Relaxed surfaces of Y6Fe3Ni (Cm)

Miller indices refer to the conventional cell with roughly a = 13.4 Å, b = 3.9 Å, c = 9.8 Å, beta = 111.0°. A slab's termination, or an adsorbate's site, needn't be the most stable one. Unless it was free, the lattice is the bulk crystal's, which may come from another functional.

A (001) slab (12 Fe, 4 Ni and 24 Y atoms), relaxed in r2SCAN with the first 16 atoms held:
40
Lattice="3.8351 0 0 0 13.5139 0 0 0 31.4541" pbc="T T F"
Fe 0 6.747 12.33
Fe 1.918 13.504 12.33
Ni 1.918 2.268 13.382
Ni 0 9.025 13.382
Y 0 4.125 14.113
Y 1.918 10.882 14.113
Y 0 0.548 14.568
Y 1.918 7.305 14.568
Y 1.918 2.814 16.886
Y 0 9.571 16.886
Y 0 5.938 17.365
Y 1.918 12.695 17.365
Fe 0 1.149 18.261
Fe 1.918 7.906 18.261
Fe 0 3.361 19.097
Fe 1.918 10.118 19.097
Y 1.918 6.068 7.805
Y 0 12.825 7.805
Y 1.918 2.51 8.142
Y 0 9.267 8.142
Fe 0 4.443 9.174
Fe 1.918 11.2 9.174
Fe 0 6.742 9.857
Fe 1.918 13.499 9.857
Y 0 1.844 11.128
Y 1.918 8.601 11.128
Y 1.918 4.884 11.246
Y 0 11.641 11.246
Y 1.918 1.502 20.431
Y 1.918 5.232 20.363
Y 0 8.259 20.431
Y 0 11.989 20.363
Fe 0 3.324 21.559
Fe 1.918 10.081 21.559
Ni 0 5.768 22.495
Ni 1.918 12.525 22.495
Y 0 0.796 23.365
Y 1.918 7.553 23.365
Y 1.918 4.037 23.623
Y 0 10.794 23.623

A (20-1) slab (6 Fe, 2 Ni and 12 Y atoms, net moment 0.6 μB), relaxed in r2SCAN with the first 6 atoms held:
20
Lattice="3.8351 0 0 -1.9176 9.8306 0 0 0 27.4075" pbc="T T F"
Fe 1.918 4.776 11.867
Y 0 6.93 12.264
Y 0 3.26 13.409
Y 1.918 9.414 13.998
Y 1.918 5.845 15.117
Ni 0 8.091 15.493
Y 1.918 1.686 7.711
Y 0 8.106 8.781
Ni 0 0.579 9.136
Y 0 4.107 9.785
Fe 1.918 6.352 10.155
Fe 1.918 8.659 10.87
Y 1.918 1.126 11.163
Y 1.918 1.737 16.219
Fe 0 4.033 16.457
Fe 0 6.342 17.126
Y 1.918 8.64 17.579
Fe 0 2.489 18.179
Y 1.918 4.73 18.615
Y 1.918 1.266 19.703

A (10-1) slab (18 Fe, 6 Ni and 36 Y atoms), relaxed in r2SCAN with the first 24 atoms held:
60
Lattice="3.8351 0 0 0 27.4089 0 0 0 28.7758" pbc="T T F"
Y 1.918 11.433 12.019
Y 1.918 25.137 12.019
Y 0 0.964 12.204
Y 0 14.668 12.204
Y 0 5.096 13.163
Y 0 18.8 13.163
Fe 1.918 2.859 13.469
Fe 1.918 16.563 13.469
Y 0 8.777 13.825
Y 0 22.481 13.825
Fe 1.918 0.661 14.341
Fe 1.918 14.365 14.341
Ni 1.918 6.912 14.537
Ni 1.918 20.616 14.537
Y 0 12.308 15.006
Y 0 26.012 15.006
Fe 1.918 4.52 15.294
Fe 1.918 18.225 15.294
Y 0 2.386 15.691
Y 0 16.091 15.691
Y 0 6.441 16.572
Y 0 20.145 16.572
Y 1.918 9.676 16.757
Y 1.918 23.381 16.757
Y 1.918 6.201 7.869
Y 1.918 19.905 7.869
Y 1.918 10.076 8.593
Y 1.918 23.78 8.593
Fe 0 7.926 9.045
Fe 0 21.63 9.045
Y 1.918 13.629 9.27
Y 1.918 27.333 9.27
Fe 0 5.76 9.932
Fe 0 19.464 9.932
Ni 0 11.931 10.028
Ni 0 25.636 10.028
Y 1.918 3.611 10.41
Y 1.918 17.315 10.41
Fe 0 9.602 10.705
Fe 0 23.306 10.705
Y 1.918 7.47 11.213
Y 1.918 21.175 11.213
Y 1.918 0.059 17.628
Y 1.918 13.763 17.628
Fe 0 11.513 18.035
Fe 0 25.218 18.035
Y 1.918 3.787 18.426
Y 1.918 17.492 18.426
Fe 0 9.326 18.812
Fe 0 23.03 18.812
Ni 0 1.817 18.956
Ni 0 15.522 18.956
Y 1.918 7.461 19.58
Y 1.918 21.165 19.58
Fe 0 13.154 19.699
Fe 0 26.859 19.699
Y 1.918 11.077 20.258
Y 1.918 24.781 20.258
Y 1.918 1.164 20.875
Y 1.918 14.869 20.875

A (20-3) slab (12 Fe, 4 Ni and 24 Y atoms, net moment 0.8 μB), relaxed in r2SCAN with the first 20 atoms held:
40
Lattice="3.8351 0 0 -1.9176 19.2431 0 0 0 30.5694" pbc="T T F"
Fe 0 6.771 12.571
Y 1.918 9.017 12.803
Fe 0 4.43 12.898
Y 1.918 2.273 13.057
Y 0 15.445 13.19
Y 1.918 18.545 14.136
Y 1.918 12.437 14.317
Y 1.918 5.787 14.618
Ni 0 10.457 14.567
Fe 0 7.954 14.737
Fe 1.918 0.843 15.814
Y 0 3.089 16.046
Fe 0 17.745 16.141
Y 1.918 15.588 16.3
Y 1.918 9.517 16.433
Y 0 12.617 17.379
Y 0 6.509 17.56
Ni 1.918 4.529 17.81
Y 1.918 19.102 17.861
Fe 1.918 2.026 17.98
Y 0 11.365 7.921
Fe 1.918 12.737 9.482
Y 0 14.936 9.545
Y 0 8.267 9.802
Fe 1.918 10.422 9.812
Y 1.918 5.247 10.981
Y 0 18.228 11.031
Ni 1.918 16.387 11.354
Y 0 11.777 11.471
Fe 1.918 13.967 11.49
Fe 1.918 14.099 19.05
Y 0 16.386 19.204
Fe 1.918 11.786 19.289
Y 0 3.549 19.562
Y 0 9.783 19.591
Y 1.918 0.514 20.851
Ni 1.918 17.784 20.912
Y 0 13.136 21.104
Fe 1.918 15.283 21.058
Y 0 16.65 22.619
